Relaxed structures from a DFT study of these cases:
- Sc in place of one Al atom in the top plane of the Al/Sc-terminated Al3Sc(111) surface
- Sc in place of one Al atom 2.5 Å below the Al/Sc-terminated Al3Sc(111) surface
- Sc in place of one Al atom 4.9 Å below the Al/Sc-terminated Al3Sc(111) surface

They can include metastable forms, forms that only their symmetry keeps from distorting, and reference structures, such as a clean host or a free molecule. Many lattices were held, and may come from another functional. Learned potentials proposed many of the starting structures, and made any amorphous part.

A slab (53 Al and 19 Sc atoms), relaxed in rev-vdW-DF2 with the first 24 atoms held:
72
Lattice="10.0212 0 0 -5.0106 8.6786 0 0 0 25.3" pbc="T T F"
Sc 3.34 0 5.5
Al 8.351 0 5.5
Al 0.835 1.446 5.5
Al 5.846 1.446 5.5
Sc -1.67 2.893 5.5
Al 3.34 2.893 5.5
Al 0.835 4.339 5.5
Al 5.846 4.339 5.5
Al -1.67 5.786 5.5
Sc 3.34 5.786 5.5
Al -4.176 7.232 5.5
Al 0.835 7.232 5.5
Al 1.67 0 7.862
Sc 6.681 0 7.862
Al -0.835 1.446 7.862
Al 4.176 1.446 7.862
Sc 1.67 2.893 7.862
Al 6.681 2.893 7.862
Al -0.835 4.339 7.862
Al 4.175 4.339 7.862
Sc -3.34 5.786 7.862
Al 1.67 5.786 7.862
Al -0.835 7.232 7.862
Al 4.175 7.232 7.862
Sc -0.002 0.003 10.24
Al 5.017 0.003 10.242
Al 7.517 1.448 10.244
Al 2.502 1.452 10.237
Al 0.004 2.895 10.241
Sc 5.015 2.893 10.24
Al -2.506 4.344 10.241
Al 2.505 4.34 10.235
Sc 0.003 5.791 10.237
Al 5.017 5.786 10.238
Al -2.504 7.233 10.235
Al 2.505 7.24 10.242
Sc 3.339 0.004 12.612
Al 8.351 0.008 12.618
Al 0.829 1.443 12.612
Al 5.853 1.45 12.618
Sc -1.665 2.903 12.635
Al 3.339 2.894 12.598
Al 0.837 4.343 12.601
Al 5.845 4.333 12.613
Al -1.668 5.79 12.601
Sc 3.344 5.786 12.612
Al -4.174 7.232 12.598
Al 0.837 7.236 12.611
Sc 1.674 2.902 14.932
Sc -3.335 5.794 14.932
Al 1.689 0.005 14.995
Al 4.163 1.435 15.002
Al -0.841 4.329 15.015
Al 4.17 4.359 14.995
Al 1.703 5.785 15.01
Al 4.172 7.216 15.002
Al -0.852 7.261 15.01
Sc 1.668 8.676 14.971
Al 9.158 1.483 15.064
Al 6.726 2.887 15.064
Sc 4.98 2.911 17.299
Sc 0.002 5.79 17.294
Sc -4.98 8.662 17.298
Al 2.508 1.427 17.436
Al 4.993 5.779 17.436
Al 4.918 0.017 17.465
Al 0.065 2.9 17.509
Al -2.532 4.399 17.509
Al 2.494 4.368 17.505
Al -2.475 7.237 17.505
Al 2.566 7.16 17.465
Sc 7.522 1.457 17.779

A slab (53 Al and 19 Sc atoms), relaxed in rev-vdW-DF2 with the first 24 atoms held:
72
Lattice="10.0212 0 0 -5.0106 8.6786 0 0 0 25.3" pbc="T T F"
Sc 3.34 0 5.5
Al 8.351 0 5.5
Al 0.835 1.446 5.5
Al 5.846 1.446 5.5
Sc -1.67 2.893 5.5
Al 3.34 2.893 5.5
Al 0.835 4.339 5.5
Al 5.846 4.339 5.5
Al -1.67 5.786 5.5
Sc 3.34 5.786 5.5
Al -4.176 7.232 5.5
Al 0.835 7.232 5.5
Al 1.67 0 7.862
Sc 6.681 0 7.862
Al -0.835 1.446 7.862
Al 4.176 1.446 7.862
Sc 1.67 2.893 7.862
Al 6.681 2.893 7.862
Al -0.835 4.339 7.862
Al 4.175 4.339 7.862
Sc -3.34 5.786 7.862
Al 1.67 5.786 7.862
Al -0.835 7.232 7.862
Al 4.175 7.232 7.862
Sc 0.003 0.004 10.243
Al 5.015 0.001 10.241
Al 7.513 1.442 10.225
Al 2.507 1.453 10.237
Al 0.011 2.898 10.237
Sc 5.013 2.897 10.243
Al 2.505 4.342 10.242
Al -2.506 4.351 10.236
Sc 0.004 5.792 10.245
Al 5.015 5.79 10.237
Al -2.503 7.234 10.242
Al 2.504 7.237 10.241
Sc 3.337 0.009 12.625
Al 5.842 1.434 12.613
Al 0.835 1.454 12.616
Al 3.343 2.897 12.602
Sc 8.335 2.864 12.572
Al 0.825 4.343 12.641
Al 5.853 4.342 12.615
Al -1.662 5.778 12.641
Sc 3.35 5.787 12.624
Al -4.173 7.236 12.602
Al 0.833 7.228 12.639
Al 3.332 8.669 12.613
Al 1.71 0.005 15.024
Sc 6.689 0.014 14.98
Al -0.82 1.437 14.985
Al 4.184 1.419 15.027
Sc 1.732 2.866 14.963
Al 6.665 2.9 14.984
Al 4.161 4.376 15.023
Sc 6.627 5.826 14.963
Al 4.148 7.225 15.027
Sc -0.851 4.311 15.144
Al 1.705 5.791 15.082
Al -0.848 7.265 15.082
Sc 0.025 0.013 17.3
Sc 5.01 2.921 17.299
Al 4.979 0.059 17.527
Al 2.526 1.444 17.513
Al 7.56 1.522 17.506
Al 2.517 4.378 17.544
Al 5 5.802 17.512
Sc 0.042 5.857 17.488
Al 2.573 7.234 17.527
Al -2.476 7.26 17.545
Al 0.039 2.878 17.566
Al 7.485 4.366 17.568

A slab (53 Al and 19 Sc atoms), relaxed in rev-vdW-DF2 with the first 24 atoms held:
72
Lattice="10.0212 0 0 -5.0106 8.6786 0 0 0 25.3" pbc="T T F"
Sc 3.34 0 5.5
Al 8.351 0 5.5
Al 0.835 1.446 5.5
Al 5.846 1.446 5.5
Sc -1.67 2.893 5.5
Al 3.34 2.893 5.5
Al 0.835 4.339 5.5
Al 5.846 4.339 5.5
Al -1.67 5.786 5.5
Sc 3.34 5.786 5.5
Al -4.176 7.232 5.5
Al 0.835 7.232 5.5
Al 1.67 0 7.862
Sc 6.681 0 7.862
Al -0.835 1.446 7.862
Al 4.176 1.446 7.862
Sc 1.67 2.893 7.862
Al 6.681 2.893 7.862
Al -0.835 4.339 7.862
Al 4.175 4.339 7.862
Sc -3.34 5.786 7.862
Al 1.67 5.786 7.862
Al -0.835 7.232 7.862
Al 4.175 7.232 7.862
Sc 10.013 0.006 10.246
Al 7.514 1.451 10.248
Al 0.008 2.895 10.237
Sc 4.989 2.854 10.199
Al 2.511 4.339 10.248
Sc 0.011 5.781 10.246
Al 2.504 7.24 10.238
Al 2.49 1.445 10.251
Al 7.51 4.335 10.258
Al 5.011 5.778 10.258
Al -2.512 7.219 10.258
Al 0.008 8.664 10.251
Sc 3.347 0.009 12.638
Al 8.357 0.002 12.625
Al 0.853 1.426 12.634
Al 5.862 1.424 12.61
Sc -1.602 2.859 12.64
Al 3.316 2.895 12.61
Al 0.837 4.344 12.626
Sc 3.279 5.826 12.64
Al 0.811 7.235 12.635
Sc 5.844 4.334 12.687
Al -1.661 5.789 12.659
Al -4.174 7.241 12.659
Al 1.711 0.033 15.043
Sc 6.698 0 14.977
Al 4.179 1.447 15.047
Sc 1.666 2.905 14.978
Al -0.841 4.322 15.047
Al 4.168 7.215 15.047
Al -0.822 7.283 15.044
Al -0.834 1.473 15.053
Al 6.752 2.9 15.084
Al 4.15 4.401 15.084
Sc -3.302 5.848 15.123
Al 1.697 5.798 15.053
Sc 0.015 0.002 17.321
Sc 5.021 2.904 17.345
Sc 0 5.796 17.322
Al 5.01 0.004 17.541
Al 2.518 1.443 17.54
Al -0.007 2.904 17.53
Al 2.525 7.228 17.53
Al 7.535 1.473 17.57
Al -2.47 4.322 17.576
Al 2.525 4.365 17.57
Al 4.984 5.804 17.576
Al -2.469 7.287 17.612
